Relaxed point defects in Nb2SiTe4 (P21/c)

Each is one defect in a periodic cell, named by the atoms that it adds and removes. Nearby atoms may have rearranged, and its site needn't be the most stable one. Unless it was free, the lattice is the bulk crystal's, which may come from another functional.

One interstitial Te atom (Nb16Si8Te33, charge +1, atomic moments summing to 0.7 μB), relaxed in r2SCAN+rVV10:
57
Lattice="5.7125 -7.918 6.1811 5.7125 7.918 6.1811 -3.6767 0 12.1828" pbc="T T T"
Te 1.346 0.838 1.923
Te 0.354 -0.872 5.264
Si 5.655 -3.991 6.144
Si 5.664 3.98 6.158
Nb 5.523 6.613 6.849
Nb 5.613 -1.291 6.863
Te 3.512 0.853 6.985
Te 3.4 -3.086 7.315
Te 3.352 4.816 7.311
Te -0.442 0.865 8.002
Te 7.13 1.223 7.968
Te 6.99 4.819 8.429
Te 6.869 -3.452 8.454
Nb 4.858 -5.347 8.625
Nb 4.917 2.704 8.62
Si -2.733 0.015 9.133
Si 4.794 -0.021 9.213
Nb 4.584 -2.72 9.865
Nb 4.559 5.244 9.86
Te 2.51 -4.829 10.082
Te 2.525 3.095 10.053
Te 2.483 -0.873 10.314
Te 6.18 3.088 11.145
Te 6.165 -4.884 11.157
Te -1.466 -0.869 11.373
Te 6.098 -0.88 11.416
Nb 4.054 -6.634 11.647
Nb 4.05 1.282 11.61
Si 3.852 -3.967 12.276
Si 3.907 3.944 12.261
Nb 3.677 -1.289 12.865
Nb 3.669 6.629 12.899
Te 1.619 0.875 13.034
Te 9.142 0.809 13.174
Te 1.582 4.779 13.345
Te 1.539 -3.091 13.397
Te 5.244 0.866 14.148
Te 5.166 -3.093 14.488
Te 5.174 4.826 14.488
Nb 3.141 -5.232 14.693
Nb 3.128 2.683 14.663
Si 2.849 0.022 15.208
Si 10.439 -0.041 15.416
Nb 2.755 -2.661 15.929
Nb 2.747 5.262 15.923
Te 0.713 -4.825 16.129
Te 0.698 3.132 16.107
Te 0.632 -0.88 16.501
Te 8.142 -0.868 16.558
Te 4.337 -4.812 17.242
Te 4.322 3.144 17.185
Te 4.264 -0.737 17.348
Nb 2.202 1.323 17.677
Nb 2.207 -6.635 17.752
Te 7.396 0.935 19.232
Te 4.949 -1.167 20.158
Te 6.387 -0.843 22.755

One interstitial Te atom (Nb16Si8Te33, charge -1, atomic moments summing to 0.8 μB), relaxed in r2SCAN+rVV10:
57
Lattice="5.7125 -7.918 6.1811 5.7125 7.918 6.1811 -3.6767 0 12.1828" pbc="T T T"
Te 1.418 0.927 1.939
Si -0.861 -0.008 3.09
Te 0.438 -0.882 5.31
Si 5.577 -3.976 6.133
Si 5.701 3.976 6.19
Nb 5.367 -1.292 6.737
Nb 5.632 6.614 6.928
Te 3.372 0.921 6.951
Te 3.274 -3.139 7.293
Te 3.407 4.877 7.348
Te -0.4 0.909 8.035
Te 6.927 0.917 8.01
Te 6.861 -3.16 8.328
Te 7.05 4.724 8.453
Nb 4.916 -5.273 8.593
Nb 4.893 2.7 8.607
Si -2.691 -0.009 9.159
Si 4.642 -0.004 9.167
Nb 4.531 -2.689 9.821
Nb 4.638 5.246 9.894
Te 2.558 -4.875 10.067
Te 2.531 3.161 10.068
Te 2.384 -0.888 10.322
Te 6.22 -4.766 11.099
Te 6.182 3.021 11.135
Te -1.409 -0.863 11.403
Te 6.018 -0.856 11.377
Nb 4.174 -6.603 11.65
Nb 4.001 1.275 11.605
Si 3.878 -3.965 12.26
Si 3.977 3.933 12.295
Nb 3.605 -1.3 12.849
Nb 3.76 6.631 12.934
Te 1.594 0.905 13.035
Te 9.213 0.789 13.229
Te 1.497 -3.145 13.347
Te 1.654 4.787 13.355
Te 5.204 0.801 14.143
Te 5.108 -3.059 14.493
Te 5.231 4.769 14.529
Nb 3.129 -5.242 14.692
Nb 3.139 2.652 14.685
Si 2.777 -0.007 15.234
Nb 2.639 -2.674 15.883
Nb 2.809 5.239 15.974
Te 0.683 -4.911 16.107
Te 0.698 3.183 16.102
Te 0.48 -0.874 16.379
Te 8.247 -0.86 16.591
Te 4.292 -4.757 17.238
Te 4.307 3.032 17.229
Te 4.099 -0.806 17.398
Nb 2.095 1.299 17.663
Nb 2.233 -6.643 17.768
Te 7.492 0.956 19.164
Te 5.39 -1.03 20.109
Te 6.416 -0.914 22.87

Nb in place of one Si atom (Nb17Si7Te32, charge +1), relaxed in r2SCAN+rVV10:
56
Lattice="5.7125 -7.918 6.1811 5.7125 7.918 6.1811 -3.6767 0 12.1828" pbc="T T T"
Te 1.49 0.917 1.877
Te 0.443 -0.887 5.349
Si 5.719 3.997 6.213
Nb 5.554 6.713 6.737
Nb 5.52 -1.239 6.802
Te 3.495 0.904 7.015
Te 3.378 -3.03 7.283
Te 3.422 4.911 7.389
Te -0.421 0.836 8.103
Te 7.109 0.895 8.094
Nb 5.058 -5.158 8.325
Te 7.033 -3.032 8.389
Te 6.967 4.92 8.476
Nb 4.992 2.716 8.613
Si 4.795 0 9.224
Nb 4.782 -7.806 9.268
Nb 4.604 -2.721 9.827
Te 2.652 -4.971 9.967
Te 2.577 3.058 10.063
Nb 4.556 5.22 10.055
Te 2.483 -0.9 10.352
Te 6.153 -4.962 11.04
Te 6.197 3.052 11.16
Te -1.422 -0.852 11.334
Te 6.095 -0.908 11.432
Nb 4.07 1.245 11.647
Nb 4.009 -6.714 11.813
Si 3.873 -3.999 12.238
Si 3.872 3.916 12.326
Nb 3.69 -1.311 12.886
Nb 3.685 6.617 12.971
Te 1.665 0.855 13.093
Te 9.137 0.902 13.106
Te 1.551 -3.099 13.364
Te 1.56 4.814 13.43
Te 5.279 0.835 14.18
Te 5.182 -3.108 14.471
Te 5.186 4.811 14.544
Nb 3.146 -5.251 14.666
Nb 3.158 2.668 14.703
Si 2.956 -0.001 15.313
Si 2.951 7.912 15.337
Nb 2.756 -2.671 15.923
Nb 2.766 5.234 15.971
Te 0.733 -4.821 16.092
Te 0.732 3.106 16.161
Te 0.634 -0.834 16.445
Te 8.111 -0.9 16.584
Te 4.352 -4.824 17.202
Te 4.363 3.093 17.265
Te 4.248 -0.852 17.53
Nb 2.224 -6.627 17.688
Nb 2.224 1.307 17.743
Si 2.051 -3.895 18.28
Te 7.299 0.82 19.35
Te 6.34 -0.865 22.59

Nb in place of one Si atom (Nb17Si7Te32, charge -1), relaxed in r2SCAN+rVV10:
56
Lattice="5.7125 -7.918 6.1811 5.7125 7.918 6.1811 -3.6767 0 12.1828" pbc="T T T"
Te 1.406 0.867 1.884
Te 0.36 -0.882 5.305
Si 5.692 3.994 6.213
Nb 5.511 -1.234 6.794
Nb 5.516 6.676 6.8
Te 3.472 0.897 7.008
Te 3.326 -2.973 7.254
Te 3.381 4.86 7.353
Te 7.094 0.896 8.092
Nb 5.095 -5.028 8.191
Te -0.418 0.796 8.198
Te 7.078 -2.973 8.385
Te 6.971 4.864 8.452
Nb 4.969 2.695 8.608
Si 4.781 0 9.215
Nb 4.714 -7.32 9.497
Nb 4.611 -2.71 9.794
Te 2.722 -5.05 9.935
Nb 4.563 5.242 9.938
Te 2.561 3.076 10.064
Te 2.479 -0.915 10.346
Te 6.114 -5.053 10.967
Te 6.175 3.07 11.156
Te -1.469 -0.891 11.381
Te 6.093 -0.901 11.419
Nb 4.056 1.251 11.636
Nb 3.942 -6.702 12.006
Si 3.88 -4.016 12.235
Si 3.867 3.943 12.285
Nb 3.692 -1.32 12.875
Nb 3.659 6.583 13.004
Te 1.652 0.842 13.076
Te 9.193 0.851 13.162
Te 1.551 -3.105 13.35
Te 1.528 4.794 13.421
Te 5.268 0.839 14.165
Te 5.187 -3.113 14.462
Te 5.181 4.784 14.549
Nb 3.134 -5.254 14.692
Nb 3.137 2.662 14.687
Si 2.947 0.003 15.298
Si 2.933 7.899 15.371
Nb 2.757 -2.664 15.898
Nb 2.744 5.22 15.969
Te 0.72 -4.823 16.098
Te 0.716 3.091 16.144
Te 0.625 -0.831 16.425
Te 8.176 -0.878 16.584
Te 4.354 -4.825 17.205
Te 4.342 3.079 17.246
Te 4.244 -0.835 17.51
Nb 2.222 -6.633 17.687
Nb 2.205 1.309 17.735
Si 2.065 -3.852 18.199
Te 7.228 0.786 19.424
Te 6.329 -0.888 22.652

Nb in place of one Te atom (Nb17Si8Te31, charge +1), loosely relaxed in r2SCAN+rVV10:
56
Lattice="5.7125 -7.918 6.1811 5.7125 7.918 6.1811 -3.6767 0 12.1828" pbc="T T T"
Te 1.362 0.872 1.896
Te 0.369 -0.84 5.273
Si 5.655 -3.965 6.195
Si 5.682 3.937 6.165
Nb 5.505 -1.291 6.802
Nb 5.489 6.618 6.809
Te 3.49 0.851 7.027
Te 3.348 -3.069 7.345
Te 3.373 4.791 7.332
Te -0.463 0.864 8.009
Te 7.122 0.846 8.063
Te 6.956 -3.11 8.425
Te 7.004 4.826 8.374
Nb 4.936 -5.241 8.611
Nb 5.001 2.663 8.612
Si 4.853 -0.004 9.238
Nb 4.535 -2.667 9.906
Nb 4.61 5.245 9.871
Te 2.528 -4.823 10.065
Te 2.606 3.055 10.1
Te 2.408 -0.734 10.545
Te 6.152 -4.83 11.145
Te 6.285 3.181 11.12
Te -1.493 -0.86 11.378
Te 6.127 -0.928 11.466
Nb 4.027 -6.643 11.654
Nb 4.241 1.303 11.669
Si 3.847 -3.968 12.293
Si 3.976 3.96 12.32
Nb 1.859 1.124 12.648
Nb 3.685 6.62 12.913
Nb 3.709 -1.267 12.972
Te 9.166 0.844 13.191
Te 1.547 -3.095 13.414
Te 1.576 4.748 13.387
Te 5.359 0.82 14.259
Te 5.152 -3.136 14.545
Te 5.187 4.838 14.535
Nb 3.202 2.586 14.649
Nb 3.109 -5.265 14.7
Si 2.797 0.024 15.09
Si 10.466 -0.001 15.414
Nb 2.727 -2.68 15.947
Nb 2.742 5.215 15.934
Te 0.696 -4.831 16.136
Te 0.744 3.033 16.063
Te 0.599 -0.855 16.423
Te 8.174 -0.901 16.569
Te 4.33 3.067 17.239
Te 4.299 -4.852 17.258
Te 4.191 -0.845 17.49
Nb 2.165 -6.649 17.736
Nb 2.201 1.267 17.725
Te 7.337 0.831 19.283
Si 8.634 -0.02 21.501
Te 6.317 -0.906 22.635

Nb in place of one Te atom (Nb17Si8Te31, charge -1), relaxed in r2SCAN+rVV10:
56
Lattice="5.7125 -7.918 6.1811 5.7125 7.918 6.1811 -3.6767 0 12.1828" pbc="T T T"
Te 1.394 0.873 1.906
Te 0.395 -0.847 5.271
Si 5.661 -3.956 6.195
Nb 5.484 -1.282 6.812
Nb 5.512 6.618 6.812
Te 3.468 0.87 7.001
Te 3.345 -3.084 7.337
Te 3.378 4.812 7.33
Te -0.437 0.867 8.012
Te 7.103 0.849 8.054
Te 6.956 -3.091 8.421
Te 7.014 4.8 8.374
Nb 4.957 -5.241 8.615
Nb 4.984 2.669 8.582
Si 4.789 0.025 9.244
Nb 4.538 -2.664 9.898
Nb 4.617 5.238 9.859
Te 2.548 -4.832 10.063
Te 2.589 3.091 10.094
Te 2.398 -0.761 10.495
Te 6.176 -4.811 11.144
Te 6.26 3.148 11.122
Te -1.46 -0.854 11.386
Te 6.094 -0.876 11.447
Nb 4.057 -6.632 11.657
Nb 4.13 1.327 11.709
Si 3.865 -3.958 12.297
Si 3.966 3.944 12.311
Nb 1.737 0.827 12.809
Nb 3.709 6.625 12.916
Nb 3.696 -1.274 12.955
Te 9.183 0.849 13.194
Te 1.548 -3.078 13.418
Te 1.584 4.821 13.381
Te 5.313 0.817 14.259
Te 5.165 -3.134 14.536
Te 5.201 4.83 14.531
Nb 3.167 2.603 14.582
Nb 3.135 -5.255 14.708
Si 2.753 0.047 15.119
Si 2.947 7.905 15.32
Si 10.491 -0.007 15.421
Nb 2.76 5.226 15.925
Nb 2.738 -2.675 15.964
Te 0.749 3.034 16.035
Te 0.716 -4.836 16.131
Te 0.58 -0.877 16.42
Te 8.195 -0.882 16.563
Te 4.328 3.075 17.231
Te 4.322 -4.834 17.265
Te 4.194 -0.867 17.533
Nb 2.192 -6.641 17.744
Nb 2.203 1.248 17.702
Si 2.024 3.929 18.334
Te 7.364 0.845 19.282
Te 6.339 -0.887 22.638

Si in place of one Nb atom (Nb15Si9Te32, charge +1), loosely relaxed in r2SCAN+rVV10:
56
Lattice="5.7125 -7.918 6.1811 5.7125 7.918 6.1811 -3.6767 0 12.1828" pbc="T T T"
Te 1.414 0.825 1.833
Te 0.452 -0.917 5.149
Si 5.71 -3.975 6.209
Nb 5.522 -1.303 6.825
Nb 5.537 6.609 6.766
Te 3.494 0.832 6.998
Te 3.407 4.779 7.266
Te 3.39 -3.129 7.368
Te 7.103 0.852 8.077
Te -0.382 0.868 8.192
Te 7.011 4.783 8.363
Te 6.996 -3.12 8.461
Nb 5.003 -5.325 8.552
Nb 4.984 2.64 8.59
Si 4.786 -0.03 9.239
Si 4.794 7.889 9.214
Nb 4.602 5.222 9.837
Nb 4.588 -2.774 9.911
Te 2.577 3.067 10.024
Te 2.635 -5.01 10.104
Te 2.485 -0.905 10.379
Te 6.189 3.067 11.122
Te 6.105 -5.002 11.159
Te -1.443 -0.881 11.33
Te 6.081 -0.896 11.458
Nb 4.062 1.276 11.622
Si 3.908 -6.349 12.144
Si 3.884 4.019 12.225
Si 3.856 -3.882 12.344
Nb 3.742 6.845 12.75
Nb 3.678 -1.243 12.927
Te 9.235 0.821 13.112
Te 1.647 0.889 13.087
Te 1.616 4.938 13.336
Te 1.536 -3.063 13.416
Te 5.278 0.904 14.168
Te 5.166 4.919 14.416
Te 5.183 -3.063 14.521
Nb 3.155 2.721 14.636
Nb 3.135 -5.209 14.718
Si 2.963 -7.882 15.312
Si 2.956 0.034 15.316
Nb 2.779 5.273 15.902
Nb 2.76 -2.653 15.952
Te 0.743 3.107 16.082
Te 0.729 -4.792 16.165
Te 8.193 -0.917 16.411
Te 0.635 -0.863 16.468
Te 4.363 3.108 17.18
Te 4.348 -4.791 17.257
Te 4.257 -0.854 17.543
Nb 2.234 -6.64 17.709
Nb 2.225 1.285 17.706
Si 2.041 3.951 18.316
Te 7.215 0.853 19.401
Te 6.359 -0.885 22.605

Si in place of one Nb atom (Nb15Si9Te32, charge -1), loosely relaxed in r2SCAN+rVV10:
56
Lattice="5.7125 -7.918 6.1811 5.7125 7.918 6.1811 -3.6767 0 12.1828" pbc="T T T"
Te 1.434 0.83 1.829
Te 0.449 -0.918 5.15
Si 5.705 -3.985 6.214
Nb 5.53 -1.306 6.834
Nb 5.516 6.632 6.775
Te 3.494 0.836 6.994
Te 3.396 4.787 7.256
Te 3.382 -3.143 7.374
Te 7.112 0.846 8.088
Te -0.352 0.849 8.224
Te 7.011 4.794 8.355
Nb 5.005 -5.33 8.54
Te 7.009 -3.149 8.464
Nb 4.984 2.648 8.578
Si 4.794 -0.037 9.23
Si 4.786 7.905 9.209
Nb 4.6 5.226 9.826
Nb 4.596 -2.786 9.912
Te 2.585 3.07 10.019
Te 2.632 -5.005 10.123
Te 2.498 -0.909 10.376
Te 6.192 3.075 11.11
Te 6.111 -5.008 11.174
Te -1.463 -0.884 11.345
Te 6.092 -0.897 11.45
Nb 4.07 1.276 11.625
Si 3.913 -6.339 12.197
Si 3.887 4.025 12.22
Si 3.868 -3.883 12.331
Nb 3.727 6.86 12.752
Nb 3.691 -1.248 12.931
Te 9.203 0.839 13.098
Te 1.657 0.89 13.074
Te 1.615 4.933 13.334
Te 1.544 -3.051 13.413
Te 5.291 0.902 14.164
Te 5.154 4.929 14.417
Te 5.191 -3.059 14.527
Nb 3.163 2.72 14.633
Nb 3.148 -5.208 14.688
Si 2.952 -7.874 15.294
Si 2.96 0.031 15.318
Nb 2.763 5.271 15.908
Nb 2.76 -2.662 15.96
Te 0.733 -4.796 16.148
Te 0.751 3.096 16.08
Te 8.175 -0.92 16.405
Te 0.638 -0.864 16.477
Te 4.346 -4.806 17.247
Te 4.361 3.113 17.179
Te 4.26 -0.862 17.549
Nb 2.224 -6.645 17.701
Nb 2.231 1.282 17.722
Si 2.033 3.964 18.322
Te 7.172 0.855 19.399
Te 6.341 -0.881 22.612

Te in place of one Nb atom (Nb15Si8Te33, charge +1), loosely relaxed in r2SCAN+rVV10:
56
Lattice="5.7125 -7.918 6.1811 5.7125 7.918 6.1811 -3.6767 0 12.1828" pbc="T T T"
Te 1.421 0.833 1.843
Te 0.453 -0.968 5.198
Si 5.71 -3.986 6.183
Nb 5.53 -1.3 6.812
Nb 5.518 6.619 6.791
Te 3.492 0.841 6.995
Te 3.385 -3.119 7.316
Te 3.399 4.793 7.272
Te 7.11 0.846 8.087
Te -0.335 0.745 8.294
Te 7.035 -3.125 8.405
Te 7.017 4.797 8.367
Nb 5.01 -5.291 8.518
Nb 4.989 2.653 8.581
Si 4.794 -0.003 9.226
Si 4.794 7.911 9.198
Nb 4.601 5.227 9.842
Nb 4.611 -2.716 9.865
Te 2.574 -4.801 9.981
Te 2.582 3.074 10.017
Te 2.499 -0.858 10.386
Te 6.237 -4.797 11.084
Te 6.201 3.076 11.112
Te -1.462 -0.905 11.365
Te 6.094 -0.845 11.459
Nb 4.071 1.304 11.632
Te 3.943 -6.323 12.095
Si 3.887 3.983 12.23
Si 3.879 -3.653 12.295
Nb 3.718 6.69 12.793
Nb 3.686 -1.182 12.96
Te 9.207 0.835 13.122
Te 1.642 0.91 13.076
Te 1.553 -3.069 13.391
Te 1.597 4.849 13.372
Te 5.306 0.922 14.181
Te 5.189 -3.081 14.505
Te 5.152 4.853 14.463
Nb 3.135 -5.254 14.698
Nb 3.157 2.691 14.663
Si 2.953 0.028 15.325
Nb 2.758 -2.683 15.944
Nb 2.76 5.241 15.932
Te 0.729 -4.817 16.133
Te 0.738 3.082 16.109
Te 8.156 -0.976 16.445
Te 0.637 -0.874 16.458
Te 4.347 -4.829 17.231
Te 4.357 3.09 17.214
Te 4.254 -0.874 17.532
Nb 2.22 -6.66 17.704
Nb 2.225 1.274 17.725
Si 2.033 3.95 18.34
Te 7.11 0.74 19.444
Si 8.646 -0.013 21.509
Te 6.329 -0.912 22.633

Te in place of one Nb atom (Nb15Si8Te33, charge -1), loosely relaxed in r2SCAN+rVV10:
56
Lattice="5.7125 -7.918 6.1811 5.7125 7.918 6.1811 -3.6767 0 12.1828" pbc="T T T"
Te 1.424 0.877 1.876
Te 0.437 -0.97 5.212
Si 5.705 3.972 6.175
Nb 5.532 -1.27 6.778
Nb 5.513 6.651 6.839
Te 3.483 0.867 6.983
Te 3.389 -3.066 7.273
Te 3.395 4.815 7.289
Te 7.103 0.87 8.077
Te 7.051 -3.056 8.364
Te -0.317 0.719 8.363
Te 7.018 4.809 8.387
Nb 5.022 -5.213 8.526
Nb 4.981 2.671 8.58
Si 4.792 -7.891 9.243
Si 4.786 0.031 9.211
Nb 4.632 -2.612 9.79
Nb 4.598 5.219 9.859
Te 2.634 -4.711 10.028
Te 2.572 3.085 10.026
Te 2.489 -0.858 10.372
Te 6.205 -4.668 11.085
Te 6.193 3.079 11.124
Te -1.471 -0.898 11.394
Te 6.099 -0.823 11.44
Nb 4.061 1.309 11.634
Te 3.975 -6.577 12.156
Si 3.91 -3.736 12.237
Si 3.872 3.962 12.26
Nb 3.691 -1.22 12.931
Nb 3.686 6.622 12.914
Te 1.642 0.895 13.07
Te 9.207 0.879 13.16
Te 1.576 -3.084 13.381
Te 1.559 4.826 13.4
Te 5.297 0.905 14.173
Te 5.182 -3.081 14.49
Te 5.168 4.812 14.498
Nb 3.146 -5.263 14.686
Nb 3.145 2.684 14.675
Si 2.954 0.022 15.3
Nb 2.766 -2.676 15.92
Nb 2.754 5.233 15.958
Te 0.746 -4.81 16.129
Te 0.724 3.091 16.121
Te 0.64 -0.859 16.43
Te 8.182 -0.963 16.47
Te 4.343 -4.812 17.22
Te 4.354 3.085 17.229
Te 4.254 -0.852 17.507
Nb 2.22 -6.644 17.731
Nb 2.219 1.291 17.714
Si 2.034 -3.958 18.358
Te 7.084 0.724 19.472
Si 8.628 -0.01 21.545
Te 6.324 -0.898 22.676

Te in place of one Si atom (Nb16Si7Te33, charge -1, atomic moments summing to 0.8 μB), relaxed in r2SCAN+rVV10:
56
Lattice="5.7125 -7.918 6.1811 5.7125 7.918 6.1811 -3.6767 0 12.1828" pbc="T T T"
Te 1.532 0.952 1.78
Te 0.431 -0.957 5.462
Si 5.71 3.973 6.187
Nb 5.533 6.618 6.727
Nb 5.5 -1.272 6.804
Te 3.482 0.877 7.003
Te 3.363 -3.057 7.284
Te 3.383 4.826 7.35
Te -0.448 0.871 8.034
Te 7.108 0.862 8.089
Te 7.011 -3.068 8.389
Te 6.992 4.825 8.435
Nb 4.988 -5.166 8.504
Nb 4.978 2.668 8.611
Si 4.785 0.001 9.225
Nb 4.59 -2.667 9.836
Nb 4.577 5.167 9.943
Te 2.573 -4.821 10.012
Te 2.556 3.067 10.058
Te 2.461 -0.859 10.359
Te 6.184 -4.826 11.097
Te 6.203 3.062 11.164
Te -1.445 -0.87 11.331
Te 6.086 -0.877 11.447
Nb 4.067 1.273 11.644
Nb 4.032 -6.617 11.717
Si 3.858 -3.972 12.26
Si 3.864 3.938 12.301
Nb 3.674 -1.29 12.893
Te 9.132 0.96 12.983
Nb 3.662 6.6 12.958
Te 1.65 0.862 13.089
Te 1.542 -3.083 13.368
Te 1.532 4.784 13.438
Te 5.275 0.845 14.187
Te 5.173 -3.099 14.471
Te 5.17 4.778 14.538
Nb 3.128 -5.228 14.681
Nb 3.138 2.655 14.702
Si 2.946 0 15.316
Te 10.494 0 15.403
Nb 2.752 -2.655 15.928
Nb 2.76 5.229 15.948
Te 0.718 -4.776 16.09
Te 0.718 3.097 16.16
Te 0.615 -0.844 16.444
Te 8.031 -0.954 16.664
Te 4.355 -4.785 17.191
Te 4.349 3.084 17.26
Te 4.24 -0.864 17.544
Nb 2.225 -6.6 17.67
Nb 2.218 1.29 17.739
Si 2.024 -3.937 18.329
Te 7.334 0.871 19.296
Si 8.655 0.001 21.495
Te 6.335 -0.869 22.592

Te in place of one Si atom (Nb32Si15Te65, charge +2), relaxed in r2SCAN+rVV10:
112
Lattice="-3.8742 -7.918 -12.2725 -3.8742 7.918 -12.2725 11.2275 0 -12.093" pbc="T T T"
Te 2.565 0 -33.59
Te 3.887 -0.978 -31.18
Nb 1.807 1.287 -31.093
Nb 1.424 -1.297 -29.844
Te -0.604 0.872 -29.675
Te 3.034 0.872 -28.577
Te 2.929 -3.124 -28.287
Nb 0.909 2.67 -28.111
Si 0.708 -0.003 -27.453
Nb 0.521 -2.694 -26.848
Te 6.067 -4.795 -26.623
Te 6.054 3.106 -26.593
Te -1.604 -0.875 -26.353
Te 5.956 -0.849 -26.285
Te 2.121 3.097 -25.573
Te 2.017 -0.878 -25.257
Nb -0.007 1.288 -25.076
Si -0.202 3.959 -24.446
Nb -0.395 -1.287 -23.811
Nb 7.191 6.631 -23.817
Te 5.113 -6.944 -23.727
Nb 7.165 -1.267 -23.739
Te -2.416 0.867 -23.631
Te 5.134 0.875 -23.549
Te -2.522 -3.095 -23.315
Te 5.029 -3.066 -23.241
Te 5.042 4.843 -23.218
Te -6.214 0.971 -22.768
Te 1.204 0.865 -22.537
Te 1.103 -3.095 -22.226
Te 1.106 4.82 -22.228
Nb 6.653 -5.179 -22.02
Nb -0.925 2.674 -22.038
Nb 6.623 2.67 -21.941
Si -1.114 0.002 -21.406
Si 6.435 0 -21.32
Nb -1.308 -2.672 -20.779
Nb 6.247 -2.67 -20.698
Te -3.337 3.097 -20.591
Nb 6.218 5.179 -20.618
Te 4.231 -4.841 -20.506
Te 4.2 3.065 -20.494
Te -3.438 -0.862 -20.282
Te 4.111 -0.875 -20.185
Te 3.985 6.948 -20.051
Te 0.291 -4.823 -19.501
Te 0.291 3.095 -19.499
Te 7.829 -4.841 -19.42
Te 7.841 3.065 -19.398
Te 0.187 -0.861 -19.188
Te 7.736 -0.875 -19.09
Nb -1.84 1.291 -19.002
Nb 5.704 1.267 -18.9
Si -2.028 -3.949 -18.378
Si -2.03 3.96 -18.372
Si 5.511 -3.952 -18.262
Si 5.5 3.918 -18.237
Nb -2.225 -1.275 -17.739
Nb 5.321 -1.295 -17.639
Te -4.251 0.877 -17.551
Te 3.29 0.847 -17.447
Te -4.352 -3.076 -17.244
Te -4.353 4.824 -17.245
Te 3.19 -3.103 -17.135
Te 3.181 4.793 -17.105
Te -0.628 -7.041 -16.465
Te -0.629 0.874 -16.457
Te 6.913 0.848 -16.354
Te -0.725 -3.075 -16.156
Te -0.729 4.823 -16.151
Nb -2.754 -5.224 -15.971
Te 6.816 -3.104 -16.044
Nb -2.76 2.68 -15.955
Nb 4.781 2.646 -15.842
Si -2.949 0.016 -15.328
Si 4.59 -0.015 -15.218
Nb -3.139 -2.646 -14.704
Nb -3.141 5.249 -14.707
Nb 4.402 -2.679 -14.591
Te 2.371 -4.821 -14.394
Te 2.366 3.078 -14.39
Te 2.271 -0.872 -14.088
Te 9.837 -0.87 -14.06
Te -1.538 -4.794 -13.444
Te -1.549 3.104 -13.411
Te 5.992 3.078 -13.3
Te -1.648 -0.847 -13.101
Te -1.627 7.045 -13.144
Nb -3.654 -6.621 -12.973
Te 5.893 -0.874 -12.995
Nb -3.679 1.296 -12.907
Nb 3.867 1.276 -12.807
Si -3.857 -3.918 -12.309
Si -3.868 3.953 -12.283
Si 3.67 3.95 -12.167
Nb 3.483 -1.29 -11.544
Te 1.456 0.862 -11.356
Te 1.353 -3.094 -11.045
Te -2.47 0.874 -10.361
Te 5.08 0.861 -10.265
Te -2.558 -3.065 -10.053
Te -2.588 4.84 -10.038
Nb 2.952 2.671 -9.766
Si 2.757 -0.002 -9.139
Nb 2.569 -2.674 -8.507
Te 0.54 3.093 -8.32
Te 0.438 -0.867 -8.011
Te 4.061 -0.866 -6.915
Nb 2.038 1.287 -6.735
Nb 1.651 -1.287 -5.471
Te -0.374 0.878 -5.288
Si 0.935 0.004 -3.093
